Relaxed structures from a DFT study of these cases:
- the reaction O-H* + MoO2Cl2 → O-MoO2Cl* + HCl at a full inhibitor layer of ethanol (bound by EtOH + OH* → C2H5O* + H2O; 3.4 per nm²), less one molecule per cell, on amorphous SiO2 with 4.1 OH per nm²
- MoO2Cl2 adsorbed on a full inhibitor layer of ethanol (bound by EtOH + OH* → C2H5O* + H2O; 3.4 per nm²), less one molecule per cell, on amorphous SiO2 with 4.1 OH per nm²
- the reaction [C2H5O]* + MoO2Cl2 → Cl* + [C2H5O]MoO2Cl at a full inhibitor layer of ethanol (bound by EtOH + OH* → C2H5O* + H2O; 3.4 per nm²), less one molecule per cell, on amorphous SiO2 with 4.1 OH per nm²
- the reaction O-H* + MoO2Cl2 → O-MoO2Cl* + HCl at a full inhibitor layer of ethanol (bound by EtOH + OH* → C2H5O* + H2O; 3.4 per nm²) on amorphous SiO2 with 4.1 OH per nm²
- the reaction [C2H5O]* + MoO2Cl2 → Cl* + [C2H5O]MoO2Cl at a full inhibitor layer of ethanol (bound by EtOH + OH* → C2H5O* + H2O; 3.4 per nm²) on amorphous SiO2 with 4.1 OH per nm²
- MoO2Cl2 adsorbed on a full inhibitor layer of ethanol (bound by EtOH + OH* → C2H5O* + H2O; 3.4 per nm²) on amorphous SiO2 with 4.1 OH per nm²

They can include metastable forms and reference structures, such as a clean host or a free molecule. Learned potentials proposed many of the starting structures, and made any amorphous part.

A slab (C10Cl2H32MoO62Si29), relaxed in r2SCAN+rVV10 with the first 34 atoms held:
136
Lattice="12.0481 0 0 -0.1842 12.0409 0 0 0 27.5" pbc="T T F"
H 6.495 8.504 6
H 1.397 2.37 6.221
H 5.891 4.253 6.189
H 11.44 11.547 6.235
O 0.269 11.591 6.618
O 0.771 2.226 6.933
O 8.161 3.645 7.092
H 10.633 4.226 7.212
Si 6.606 3.958 7.436
Si 6.571 8.685 7.449
Si 0.771 0.764 7.654
O 7.192 10.182 7.743
H 2.94 4.14 7.884
Si 9.444 3.98 8.027
O 5.941 2.668 8.148
O 7.549 7.546 8.092
O 5.076 8.57 8.086
O 2.237 0.405 8.21
O 6.488 5.182 8.481
O 9.145 0.083 8.704
O 11.695 0.874 8.784
O 9.067 5.368 8.81
O 3.884 10.753 8.875
O 9.703 2.679 8.951
Si 7.654 6.183 8.968
Si 7.948 10.878 9
Si 3.326 0.06 9.347
Si 10.2 1.178 9.301
Si 4.285 9.267 9.312
O 8.806 9.659 9.647
O 2.968 8.441 9.835
O 6.863 11.426 10.101
O 5.329 9.28 10.562
O 2.308 11.819 10.685
Si 3.007 4.294 9.33
O 2.995 5.889 9.464
O 4.466 1.167 9.661
Si 5.36 2.519 9.662
O 4.377 3.75 9.986
O 1.803 3.587 10.16
O 7.292 6.474 10.505
Si 2.852 7.022 10.574
O 6.532 2.639 10.783
O 10.329 1.087 10.905
Si 9.19 9.483 11.22
O 1.412 6.796 11.294
O 10.675 10.007 11.512
O 11.727 3.263 11.554
O 4.139 7.025 11.575
Si 1.293 3.303 11.673
O 9.006 7.969 11.735
Si 7.09 11.489 11.715
O 9.035 3.164 11.768
Si 10.443 2.353 11.924
Si 7.675 7.066 11.947
Si 4.981 8.39 11.914
Si 7.583 2.467 12.005
Si 2.003 0.277 12.138
O 7.885 0.882 12.099
O 8.174 10.372 12.095
O 1.958 1.914 12.231
O 0.321 11.802 12.362
O 6.412 7.938 12.52
O 1.692 4.568 12.651
Si 1.169 6.117 12.749
O 5.836 11.255 12.712
Si 11.396 10.613 12.823
O 3.989 9.22 12.884
O 8.011 5.879 12.967
O 11.704 6.127 13.345
O 2.743 11.594 13.263
O 10.743 1.813 13.406
O 0.211 9.362 13.392
O 7.053 2.895 13.479
O 1.93 7.171 13.744
O 10.351 11.269 13.893
Si 3.375 10.263 13.961
H 5.609 5.93 14.166
Si 1.134 8.467 14.376
Si 5.94 11.365 14.365
Si 10.237 0.731 14.499
Si 8.474 5.707 14.511
H 8.323 8.991 14.549
O 9.133 4.228 14.681
O 6.152 0.873 14.762
O 8.723 1.157 14.843
Si 7.329 1.982 14.821
Si 11.236 6.5 14.881
O 9.653 6.791 14.879
O 2.283 9.48 14.893
O 4.565 10.726 14.938
O 7.24 10.667 14.976
H 6.662 8.674 15.059
H 0.807 0.118 15.171
H 9.934 4.213 15.227
C 5.852 5.706 15.21
C 7.539 9.296 15.246
Cl 3.503 2.413 15.447
H 0.906 3.91 15.409
H 5.729 4.633 15.365
O 0.078 7.77 15.411
O 7.223 6.051 15.468
O 11.053 0.897 15.884
O 11.43 5.224 15.871
H 3.915 6.195 15.971
H 5.039 7.559 15.988
C 0.298 0.326 16.121
C 4.955 6.482 16.146
O 7.111 2.834 16.181
C 0.624 4.59 16.219
H 1.405 5.352 16.318
H 11.474 10.346 16.434
H 0.885 1.084 16.641
C 8.003 9.163 16.676
H 8.891 9.774 16.845
H 8.243 8.122 16.89
H 8.92 2.267 17.045
C 0.001 11.114 16.957
H 5.207 6.266 17.186
H 0.994 10.718 17.175
C 7.976 2.738 17.333
H 8.832 4.729 17.304
H 11.695 3.085 17.398
H 7.22 9.493 17.362
O 5.347 0.623 17.55
Mo 4.141 1.783 17.516
C 0.424 3.844 17.514
H 1.345 3.343 17.815
C 8.22 4.097 17.945
H 11.549 11.335 17.901
H 7.485 2.075 18.051
H 7.28 4.617 18.133
O 2.799 1.062 18.221
H 0.132 4.531 18.309
Cl 4.697 3.541 18.808
H 8.741 3.969 18.897

A slab (C10Cl2H32MoO62Si29), relaxed in r2SCAN+rVV10 with the first 34 atoms held:
136
Lattice="12.0481 0 0 -0.1842 12.0409 0 0 0 27.5" pbc="T T F"
H 6.495 8.504 6
H 1.397 2.37 6.221
H 5.891 4.253 6.189
H 11.44 11.547 6.235
O 0.269 11.591 6.618
O 0.771 2.226 6.933
O 8.161 3.645 7.092
H 10.633 4.226 7.212
Si 6.606 3.958 7.436
Si 6.571 8.685 7.449
Si 0.771 0.764 7.654
O 7.192 10.182 7.743
H 2.94 4.14 7.884
Si 9.444 3.98 8.027
O 5.941 2.668 8.148
O 7.549 7.546 8.092
O 5.076 8.57 8.086
O 2.237 0.405 8.21
O 6.488 5.182 8.481
O 9.145 0.083 8.704
O 11.695 0.874 8.784
O 9.067 5.368 8.81
O 3.884 10.753 8.875
O 9.703 2.679 8.951
Si 7.654 6.183 8.968
Si 7.948 10.878 9
Si 3.326 0.06 9.347
Si 10.2 1.178 9.301
Si 4.285 9.267 9.312
O 8.806 9.659 9.647
O 2.968 8.441 9.835
O 6.863 11.426 10.101
O 5.329 9.28 10.562
O 2.308 11.819 10.685
Si 3.006 4.29 9.33
O 3.004 5.887 9.457
O 4.468 1.164 9.66
Si 5.359 2.516 9.66
O 4.375 3.744 9.989
O 1.797 3.586 10.154
O 7.299 6.466 10.511
Si 2.856 7.019 10.566
O 6.536 2.629 10.774
O 10.341 1.093 10.904
Si 9.188 9.479 11.22
O 1.413 6.793 11.276
O 10.672 10.009 11.507
O 11.729 3.268 11.574
O 4.141 7.022 11.571
Si 1.297 3.304 11.672
O 9.008 7.964 11.736
Si 7.096 11.49 11.716
O 9.035 3.166 11.767
Si 10.444 2.354 11.932
Si 4.979 8.388 11.91
Si 7.589 2.454 11.992
Si 7.674 7.066 11.954
Si 2.006 0.279 12.139
O 7.92 0.875 12.075
O 8.163 10.357 12.097
O 1.959 1.914 12.227
O 0.326 11.798 12.37
O 6.411 7.944 12.518
O 1.711 4.572 12.638
Si 1.186 6.119 12.735
O 5.854 11.301 12.74
Si 11.398 10.607 12.819
O 3.99 9.229 12.871
O 7.999 5.903 13.003
O 11.726 6.128 13.338
O 2.755 11.6 13.258
O 10.729 1.798 13.412
O 0.211 9.353 13.385
O 7.025 2.849 13.461
O 1.95 7.179 13.722
O 10.345 11.253 13.886
Si 3.378 10.267 13.953
Si 1.147 8.464 14.362
Si 5.942 11.363 14.395
Si 10.211 0.71 14.492
Si 8.534 5.688 14.519
H 8.094 8.843 14.516
O 9.227 4.219 14.558
H 5.593 6.502 14.589
O 8.691 1.118 14.825
Si 7.314 1.976 14.819
O 6.136 0.856 14.878
H 5.797 4.763 14.857
Si 11.286 6.477 14.887
O 9.706 6.769 14.91
O 2.286 9.486 14.885
O 4.572 10.695 14.938
O 7.225 10.629 15.009
H 0.798 0.181 15.203
H 9.947 4.131 15.198
H 1.051 3.947 15.31
C 5.941 5.749 15.305
H 6.518 8.699 15.314
C 7.463 9.252 15.309
O 0.114 7.762 15.411
O 7.337 5.973 15.559
O 10.998 0.867 15.896
O 11.55 5.2 15.861
C 0.24 0.3 16.141
O 7.167 2.93 16.106
C 0.811 4.655 16.11
H 1.551 5.464 16.084
O 3.253 0.935 16.215
H 11.441 10.293 16.267
H 4.12 5.736 16.43
C 5.191 5.858 16.608
C 8.157 9.154 16.646
H 9.098 9.706 16.622
H 0.786 1.028 16.742
H 8.366 8.11 16.876
C -0.064 11.023 16.87
H 9.788 2.914 17.012
H 5.357 6.835 17.067
H 0.926 10.616 17.087
H 5.514 5.081 17.3
C 7.689 2.613 17.403
H 7.53 9.572 17.436
H 7.811 1.528 17.504
H 0.107 3.146 17.471
C 0.816 3.976 17.456
H 8.907 4.386 17.502
Mo 3.927 1.051 17.745
C 9.005 3.311 17.66
H 1.816 3.591 17.668
H 11.447 11.157 17.81
O 4.477 2.627 17.919
H 6.935 2.936 18.123
Cl 5.416 11.625 18.053
H 0.547 4.68 18.244
H 9.314 3.14 18.694
Cl 2.309 0.697 19.269

A slab (C10Cl2H32MoO62Si29), relaxed in r2SCAN+rVV10 with the first 34 atoms held:
136
Lattice="12.0481 0 0 -0.1842 12.0409 0 0 0 27.5" pbc="T T F"
H 6.495 8.504 6
H 1.397 2.37 6.221
H 5.891 4.253 6.189
H 11.44 11.547 6.235
O 0.269 11.591 6.618
O 0.771 2.226 6.933
O 8.161 3.645 7.092
H 10.633 4.226 7.212
Si 6.606 3.958 7.436
Si 6.571 8.685 7.449
Si 0.771 0.764 7.654
O 7.192 10.182 7.743
H 2.94 4.14 7.884
Si 9.444 3.98 8.027
O 5.941 2.668 8.148
O 7.549 7.546 8.092
O 5.076 8.57 8.086
O 2.237 0.405 8.21
O 6.488 5.182 8.481
O 9.145 0.083 8.704
O 11.695 0.874 8.784
O 9.067 5.368 8.81
O 3.884 10.753 8.875
O 9.703 2.679 8.951
Si 7.654 6.183 8.968
Si 7.948 10.878 9
Si 3.326 0.06 9.347
Si 10.2 1.178 9.301
Si 4.285 9.267 9.312
O 8.806 9.659 9.647
O 2.968 8.441 9.835
O 6.863 11.426 10.101
O 5.329 9.28 10.562
O 2.308 11.819 10.685
Si 3.009 4.297 9.332
O 3.004 5.892 9.472
O 4.468 1.166 9.661
Si 5.361 2.516 9.665
O 4.377 3.747 9.989
O 1.799 3.597 10.159
O 7.286 6.476 10.504
Si 2.854 7.026 10.58
O 6.524 2.63 10.799
O 10.331 1.092 10.904
Si 9.191 9.473 11.217
O 1.41 6.8 11.294
O 11.717 3.275 11.547
O 10.678 9.999 11.498
O 4.133 7.036 11.589
Si 1.283 3.312 11.669
O 9.008 7.958 11.728
Si 7.1 11.482 11.713
O 9.026 3.163 11.782
Si 10.44 2.358 11.923
Si 7.671 7.067 11.948
Si 4.982 8.399 11.924
Si 7.582 2.448 12.015
Si 1.993 0.286 12.129
O 7.909 0.869 12.09
O 8.181 10.367 12.09
O 1.949 1.922 12.224
O 0.309 11.811 12.335
O 6.41 7.938 12.527
O 1.678 4.572 12.655
Si 1.159 6.122 12.748
O 5.852 11.266 12.723
Si 11.407 10.605 12.802
O 3.993 9.244 12.887
O 8.003 5.87 12.961
O 11.691 6.144 13.337
O 2.721 11.602 13.263
O 10.752 1.814 13.401
O 0.241 9.36 13.35
O 7.05 2.83 13.504
O 1.924 7.167 13.75
O 10.383 11.257 13.892
Si 3.357 10.276 13.963
H 5.708 5.526 14.145
Si 1.132 8.471 14.365
Si 5.939 11.296 14.371
Si 10.279 0.719 14.493
Si 8.478 5.71 14.504
O 9.158 4.236 14.654
Si 7.363 1.928 14.843
O 7.14 10.345 14.842
O 6.223 0.781 14.853
O 8.758 1.1 14.855
Si 11.223 6.527 14.87
O 9.64 6.814 14.868
O 2.274 9.483 14.895
O 4.522 10.762 14.953
H 0.855 0.148 15.111
H 9.954 4.216 15.207
C 5.862 5.69 15.218
H 5.173 7.73 15.19
Cl 3.576 2.403 15.347
O 0.058 7.804 15.397
O 7.232 6.033 15.472
H 1.091 4.136 15.559
H 3.92 6.534 15.551
H 5.655 4.749 15.734
C 4.967 6.797 15.72
O 11.105 0.893 15.872
O 11.432 5.262 15.871
H 7.799 8.78 15.958
C 0.383 0.386 16.074
C 7.295 9.733 16.132
O 7.163 2.807 16.19
C 0.632 4.736 16.353
H 0.964 1.192 16.527
H 11.661 10.398 16.516
H 1.304 5.569 16.588
H 6.307 9.52 16.554
H 9.085 10.822 16.651
H 5.123 6.965 16.788
C 0.175 11.216 16.975
H 8.939 2.174 17.077
C 8.097 10.612 17.065
H 1.192 10.87 17.168
H 7.586 11.56 17.248
C 8.018 2.698 17.349
H 11.73 3.072 17.324
H 8.979 4.64 17.278
Mo 4.162 1.943 17.472
O 5.332 0.755 17.641
C 0.347 3.901 17.576
C 8.329 4.058 17.93
H 11.754 11.465 17.928
H 1.27 3.488 17.987
H 8.229 10.105 18.024
H 7.491 2.08 18.082
H 7.418 4.63 18.099
O 2.787 1.325 18.21
H 11.92 4.511 18.346
Cl 4.723 3.807 18.605
H 8.839 3.923 18.887

A slab (C10H32O60Si29), relaxed in r2SCAN+rVV10 with the first 34 atoms held:
131
Lattice="12.0481 0 0 -0.1842 12.0409 0 0 0 27.5" pbc="T T F"
H 6.495 8.504 6
H 1.397 2.37 6.221
H 5.891 4.253 6.189
H 11.44 11.547 6.235
O 0.269 11.591 6.618
O 0.771 2.226 6.933
O 8.161 3.645 7.092
H 10.633 4.226 7.212
Si 6.606 3.958 7.436
Si 6.571 8.685 7.449
Si 0.771 0.764 7.654
O 7.192 10.182 7.743
H 2.94 4.14 7.884
Si 9.444 3.98 8.027
O 5.941 2.668 8.148
O 7.549 7.546 8.092
O 5.076 8.57 8.086
O 2.237 0.405 8.21
O 6.488 5.182 8.481
O 9.145 0.083 8.704
O 11.695 0.874 8.784
O 9.067 5.368 8.81
O 3.884 10.753 8.875
O 9.703 2.679 8.951
Si 7.654 6.183 8.968
Si 7.948 10.878 9
Si 3.326 0.06 9.347
Si 10.2 1.178 9.301
Si 4.285 9.267 9.312
O 8.806 9.659 9.647
O 2.968 8.441 9.835
O 6.863 11.426 10.101
O 5.329 9.28 10.562
O 2.308 11.819 10.685
Si 3.01 4.292 9.33
O 3.002 5.888 9.461
O 4.466 1.166 9.66
Si 5.36 2.516 9.661
O 4.378 3.746 9.989
O 1.802 3.587 10.155
O 7.301 6.467 10.51
Si 2.853 7.02 10.569
O 6.537 2.628 10.774
O 10.336 1.091 10.905
Si 9.185 9.483 11.221
O 1.408 6.794 11.278
O 10.666 10.018 11.514
O 11.728 3.268 11.558
O 4.137 7.023 11.574
Si 1.294 3.305 11.669
O 9.01 7.968 11.736
Si 7.089 11.493 11.716
O 9.035 3.169 11.765
Si 10.443 2.357 11.925
Si 4.981 8.387 11.911
Si 7.588 2.46 11.996
Si 7.681 7.064 11.952
Si 2.005 0.278 12.138
O 7.909 0.878 12.089
O 8.158 10.36 12.097
O 1.956 1.915 12.228
O 0.323 11.802 12.373
O 6.412 7.935 12.517
O 1.695 4.574 12.641
Si 1.17 6.121 12.736
O 5.837 11.291 12.723
Si 11.387 10.62 12.827
O 3.993 9.225 12.877
O 8.018 5.892 12.989
O 11.708 6.127 13.342
O 2.75 11.598 13.262
O 10.733 1.82 13.409
O 0.192 9.365 13.403
O 7.039 2.877 13.462
O 1.931 7.181 13.725
O 10.336 11.278 13.89
Si 3.38 10.265 13.957
H 5.638 6.048 14.198
Si 1.134 8.469 14.369
Si 5.935 11.382 14.378
Si 10.223 0.739 14.502
Si 8.492 5.71 14.53
H 8.372 9.038 14.552
O 9.157 4.234 14.681
O 6.132 0.879 14.824
Si 7.312 1.992 14.821
O 8.711 1.166 14.853
Si 11.256 6.49 14.885
O 9.676 6.788 14.906
O 2.283 9.483 14.884
O 4.572 10.709 14.938
H 6.707 8.675 15.019
O 7.242 10.683 14.977
H 0.787 0.049 15.181
H 0.904 3.892 15.241
H 9.951 4.211 15.237
C 5.869 5.761 15.228
C 7.565 9.316 15.235
H 5.712 4.686 15.329
O 0.099 7.761 15.415
O 7.251 6.05 15.502
O 11.058 0.892 15.881
O 11.482 5.205 15.86
H 3.948 6.321 15.975
C 0.264 0.244 16.126
O 7.118 2.912 16.126
C 0.701 4.56 16.084
H 1.492 5.318 16.119
H 5.159 7.596 16.129
C 4.998 6.519 16.201
H 11.329 10.292 16.335
H 0.877 0.95 16.689
C 8 9.174 16.673
H 8.287 8.142 16.874
H 8.853 9.826 16.875
C -0.12 11.005 16.904
H 8.954 2.721 17.068
H 0.845 10.544 17.126
H 5.201 6.208 17.227
C 7.89 2.777 17.324
H 11.882 3.048 17.332
H 7.187 9.451 17.348
C 0.63 3.793 17.38
H 1.576 3.279 17.56
H 7.892 4.888 17.731
H 7.62 1.837 17.818
H 11.415 11.211 17.845
C 7.612 3.956 18.223
H 0.436 4.466 18.215
H 6.551 4.007 18.47
H 8.179 3.86 19.151

A slab (C10H32O60Si29), relaxed in r2SCAN+rVV10 with the first 34 atoms held:
131
Lattice="12.0481 0 0 -0.1842 12.0409 0 0 0 27.5" pbc="T T F"
H 6.495 8.504 6
H 1.397 2.37 6.221
H 5.891 4.253 6.189
H 11.44 11.547 6.235
O 0.269 11.591 6.618
O 0.771 2.226 6.933
O 8.161 3.645 7.092
H 10.633 4.226 7.212
Si 6.606 3.958 7.436
Si 6.571 8.685 7.449
Si 0.771 0.764 7.654
O 7.192 10.182 7.743
H 2.94 4.14 7.884
Si 9.444 3.98 8.027
O 5.941 2.668 8.148
O 7.549 7.546 8.092
O 5.076 8.57 8.086
O 2.237 0.405 8.21
O 6.488 5.182 8.481
O 9.145 0.083 8.704
O 11.695 0.874 8.784
O 9.067 5.368 8.81
O 3.884 10.753 8.875
O 9.703 2.679 8.951
Si 7.654 6.183 8.968
Si 7.948 10.878 9
Si 3.326 0.06 9.347
Si 10.2 1.178 9.301
Si 4.285 9.267 9.312
O 8.806 9.659 9.647
O 2.968 8.441 9.835
O 6.863 11.426 10.101
O 5.329 9.28 10.562
O 2.308 11.819 10.685
Si 3.016 4.294 9.329
O 3.007 5.889 9.475
O 4.466 1.165 9.66
Si 5.362 2.513 9.663
O 4.383 3.746 9.99
O 1.805 3.582 10.143
O 7.298 6.465 10.51
Si 2.845 7.026 10.579
O 6.532 2.614 10.788
O 10.343 1.103 10.904
Si 9.192 9.475 11.215
O 1.393 6.799 11.276
O 11.728 3.291 11.548
O 10.673 10.016 11.493
O 4.122 7.037 11.593
Si 1.296 3.314 11.658
O 9.018 7.959 11.722
Si 7.104 11.482 11.716
O 9.028 3.173 11.771
Si 10.446 2.375 11.914
Si 4.981 8.395 11.921
Si 7.594 2.438 12
Si 7.682 7.069 11.951
Si 1.996 0.286 12.132
O 7.939 0.863 12.079
O 8.167 10.35 12.089
O 1.949 1.924 12.225
O 0.311 11.817 12.35
O 6.413 7.934 12.518
O 1.707 4.582 12.626
Si 1.159 6.123 12.736
O 5.861 11.298 12.743
Si 11.389 10.623 12.804
O 4.001 9.252 12.881
O 8.031 5.898 12.987
O 2.73 11.61 13.263
O 10.746 1.844 13.4
O 11.709 6.092 13.369
O 0.201 9.375 13.377
O 7.044 2.809 13.48
O 1.918 7.194 13.714
O 10.34 11.286 13.865
Si 3.364 10.279 13.96
H 5.753 5.674 14.081
Si 1.119 8.478 14.363
Si 5.952 11.314 14.391
Si 10.268 0.747 14.485
Si 8.482 5.751 14.538
H 0.304 3.783 14.704
O 9.118 4.256 14.678
Si 7.347 1.96 14.848
O 7.178 10.383 14.843
O 6.232 0.782 14.941
O 8.759 1.141 14.885
Si 11.253 6.482 14.909
O 9.673 6.813 14.922
O 2.269 9.49 14.883
O 4.535 10.756 14.948
H 1.033 1.238 15.15
C 5.854 5.827 15.16
H 5.341 7.914 15.161
H 3.96 6.817 15.3
H 9.73 4.174 15.42
O 0.076 7.785 15.403
H 0.455 11.577 15.44
H 2.164 5.273 15.534
O 7.227 6.096 15.489
C 4.993 6.982 15.61
C 0.345 4.122 15.744
H 5.57 4.895 15.653
C 0.503 0.553 15.826
O 11.157 0.882 15.836
O 11.494 5.23 15.913
H 8.913 10.141 15.867
H 2.403 3.597 16.027
O 7.128 2.914 16.129
C 7.868 10.362 16.099
C 1.757 4.47 16.151
H 11.994 3.318 16.364
H 7.377 8.324 16.59
H 7.831 11.356 16.555
H 5.022 7.096 16.695
H 4.709 1.868 16.757
C 7.295 9.318 17.027
H 2.119 0.374 17.216
C 1.061 0.644 17.225
H 1.793 4.787 17.194
H 6.243 9.522 17.24
C 6.685 2.426 17.401
H 4.827 3.517 17.402
C 5.178 2.491 17.52
H 7.038 1.4 17.558
H 0.966 1.656 17.622
H 0.35 12.002 17.892
H 7.845 9.328 17.971
H 7.162 3.058 18.153
H 4.863 2.133 18.503

A slab (C10Cl2H32MoO62Si29), relaxed in r2SCAN+rVV10 with the first 34 atoms held:
136
Lattice="12.0481 0 0 -0.1842 12.0409 0 0 0 27.5" pbc="T T F"
H 6.495 8.504 6
H 1.397 2.37 6.221
H 5.891 4.253 6.189
H 11.44 11.547 6.235
O 0.269 11.591 6.618
O 0.771 2.226 6.933
O 8.161 3.645 7.092
H 10.633 4.226 7.212
Si 6.606 3.958 7.436
Si 6.571 8.685 7.449
Si 0.771 0.764 7.654
O 7.192 10.182 7.743
H 2.94 4.14 7.884
Si 9.444 3.98 8.027
O 5.941 2.668 8.148
O 7.549 7.546 8.092
O 5.076 8.57 8.086
O 2.237 0.405 8.21
O 6.488 5.182 8.481
O 9.145 0.083 8.704
O 11.695 0.874 8.784
O 9.067 5.368 8.81
O 3.884 10.753 8.875
O 9.703 2.679 8.951
Si 7.654 6.183 8.968
Si 7.948 10.878 9
Si 3.326 0.06 9.347
Si 10.2 1.178 9.301
Si 4.285 9.267 9.312
O 8.806 9.659 9.647
O 2.968 8.441 9.835
O 6.863 11.426 10.101
O 5.329 9.28 10.562
O 2.308 11.819 10.685
Si 3.015 4.299 9.331
O 3.019 5.895 9.463
O 4.469 1.165 9.661
Si 5.366 2.514 9.672
O 4.381 3.745 9.989
O 1.8 3.616 10.164
O 7.331 6.429 10.529
Si 2.853 7.024 10.573
O 6.511 2.618 10.834
O 10.311 1.087 10.907
Si 9.212 9.462 11.205
O 1.395 6.8 11.26
O 10.701 10.001 11.447
O 11.707 3.261 11.526
O 4.132 7.031 11.585
Si 1.272 3.323 11.667
O 9.029 7.949 11.727
Si 7.109 11.455 11.712
O 9.013 3.158 11.797
Si 10.431 2.354 11.921
Si 4.977 8.401 11.913
Si 7.686 7.064 11.967
Si 1.997 0.301 12.128
O 7.883 0.849 12.13
Si 7.575 2.432 12.05
O 8.214 10.364 12.077
O 1.955 1.941 12.222
O 0.305 11.848 12.331
O 6.424 7.97 12.477
O 1.619 4.596 12.657
Si 1.112 6.151 12.719
O 5.864 11.167 12.705
Si 11.388 10.639 12.759
O 3.961 9.232 12.863
O 7.983 5.946 13.095
O 11.636 6.206 13.304
O 0.228 9.405 13.324
O 2.734 11.621 13.258
O 10.726 1.852 13.418
O 7.107 2.814 13.566
O 1.889 7.198 13.711
O 10.306 11.283 13.794
Si 3.358 10.279 13.943
H 5.339 6.695 14.118
Si 1.115 8.511 14.333
Si 5.984 11.187 14.351
Si 10.289 0.721 14.492
Si 8.198 6.135 14.707
O 6.273 0.677 14.807
Si 11.191 6.593 14.842
O 7.195 10.255 14.803
Si 7.344 1.87 14.887
O 9.629 6.902 14.922
O 2.261 9.507 14.875
O 4.549 10.705 14.929
O 8.801 1.159 14.966
H 1.108 1.115 15.158
H 4.394 2.409 15.21
C 5.654 6.559 15.154
O 7.004 7.057 15.3
H 1.578 5.398 15.441
H 5.643 5.484 15.36
O 0.04 7.857 15.366
H 0.518 11.442 15.35
O 8.271 4.726 15.495
C 0.564 0.397 15.787
O 11.227 0.734 15.801
O 11.574 5.322 15.817
H 4.718 8.354 15.881
H 8.545 9.239 15.916
H 3.709 6.907 15.953
C 7.923 10.127 16.033
C 4.725 7.285 16.091
H 8.578 10.995 16.139
C 4.461 2.783 16.233
H 0.959 3.905 16.154
H 4.48 3.873 16.224
C 0.9 4.995 16.196
O 6.926 2.627 16.294
H 10.809 4.297 16.423
H 3.563 2.461 16.768
H 5.641 1.149 17.012
C 5.668 2.235 16.955
H 5.018 7.124 17.128
H 2.15 0.135 17.205
C 1.095 0.413 17.2
Cl 10.304 3.233 17.153
H 6.425 9.09 17.178
C 7.027 9.994 17.241
H 6.363 10.856 17.343
Mo 7.924 4.571 17.422
H 0.985 1.405 17.642
O 6.319 5.07 17.581
C 1.214 5.528 17.569
H 1.144 6.615 17.588
H 2.232 5.242 17.843
H 0.362 11.743 17.819
H 5.74 2.634 17.962
O 8.816 5.887 17.972
H 7.641 9.936 18.142
H 0.526 5.118 18.309
Cl 7.953 3.13 19.25

A slab (C10ClH31MoO62Si29), relaxed in r2SCAN+rVV10 with the first 34 atoms held:
134
Lattice="12.0481 0 0 -0.1842 12.0409 0 0 0 27.5" pbc="T T F"
H 6.495 8.504 6
H 1.397 2.37 6.221
H 5.891 4.253 6.189
H 11.44 11.547 6.235
O 0.269 11.591 6.618
O 0.771 2.226 6.933
O 8.161 3.645 7.092
H 10.633 4.226 7.212
Si 6.606 3.958 7.436
Si 6.571 8.685 7.449
Si 0.771 0.764 7.654
O 7.192 10.182 7.743
H 2.94 4.14 7.884
Si 9.444 3.98 8.027
O 5.941 2.668 8.148
O 7.549 7.546 8.092
O 5.076 8.57 8.086
O 2.237 0.405 8.21
O 6.488 5.182 8.481
O 9.145 0.083 8.704
O 11.695 0.874 8.784
O 9.067 5.368 8.81
O 3.884 10.753 8.875
O 9.703 2.679 8.951
Si 7.654 6.183 8.968
Si 7.948 10.878 9
Si 3.326 0.06 9.347
Si 10.2 1.178 9.301
Si 4.285 9.267 9.312
O 8.806 9.659 9.647
O 2.968 8.441 9.835
O 6.863 11.426 10.101
O 5.329 9.28 10.562
O 2.308 11.819 10.685
Si 3.011 4.294 9.329
O 2.999 5.888 9.469
O 4.469 1.166 9.662
Si 5.364 2.517 9.671
O 4.382 3.75 9.987
O 1.805 3.58 10.148
O 7.3 6.439 10.518
Si 2.847 7.023 10.576
O 6.513 2.63 10.829
O 10.313 1.086 10.906
Si 9.207 9.47 11.21
O 1.397 6.807 11.276
O 11.713 3.263 11.519
O 10.697 9.985 11.489
O 4.132 7.028 11.579
Si 1.279 3.306 11.656
O 9.007 7.954 11.711
Si 7.103 11.464 11.714
O 9.02 3.163 11.797
Si 10.438 2.356 11.915
Si 7.662 7.081 11.946
Si 4.966 8.401 11.913
Si 7.579 2.442 12.042
Si 1.997 0.28 12.135
O 7.882 0.859 12.117
O 8.21 10.374 12.082
O 1.939 1.918 12.225
O 0.316 11.798 12.349
O 6.407 7.971 12.496
O 1.656 4.579 12.628
Si 1.135 6.13 12.73
O 5.86 11.197 12.718
Si 11.404 10.596 12.806
O 3.955 9.23 12.864
O 7.963 5.952 13.059
O 11.666 6.165 13.312
O 2.732 11.605 13.271
O 10.743 1.838 13.402
O 0.214 9.35 13.38
O 7.11 2.82 13.56
O 1.921 7.161 13.728
O 10.356 11.268 13.862
Si 3.348 10.26 13.958
H 5.353 6.462 14.232
Si 1.123 8.448 14.374
Si 5.963 11.219 14.365
Si 10.301 0.726 14.49
Si 8.251 6.19 14.64
O 6.228 0.712 14.844
Si 11.175 6.529 14.85
O 9.636 7.018 14.814
O 7.194 10.312 14.821
O 8.788 1.117 14.9
Si 7.351 1.865 14.869
O 2.262 9.474 14.892
O 4.543 10.693 14.938
H 1.035 4.411 15.138
H 1.092 1.182 15.214
C 5.716 6.371 15.26
O 7.026 6.981 15.345
O 8.414 4.752 15.39
O 0.076 7.753 15.406
H 5.8 5.302 15.49
H 0.478 11.53 15.521
O 11.188 0.865 15.832
O 11.264 5.209 15.769
C 0.527 0.516 15.88
H 8.652 9.418 15.901
C 0.367 4.388 16.008
H 4.67 8.104 15.997
H 4.401 2.292 16.089
H -0.009 3.366 16.105
H 3.782 6.581 16.13
C 7.906 10.198 16.06
C 4.769 7.041 16.221
H 8.43 11.139 16.249
O 7.1 2.658 16.281
C 4.787 2.611 17.059
H 4.769 3.7 17.117
H 6.542 8.882 17.073
H 6.23 1.012 17.225
H 1.45 5.85 17.167
H 5.114 6.923 17.25
C 7.01 9.851 17.225
C 1.019 0.636 17.301
C 6.189 2.1 17.277
Mo 8.472 4.587 17.275
C 1.088 4.825 17.262
H 2.073 0.356 17.353
H 1.945 4.173 17.446
H 6.227 10.602 17.368
H 0.909 1.66 17.664
H 4.13 2.216 17.837
O 9.328 5.938 17.787
O 6.964 4.797 18.001
H 0.267 12.017 17.957
H 0.418 4.775 18.121
H 7.606 9.808 18.139
H 6.577 2.413 18.244
Cl 9.612 2.834 18.181
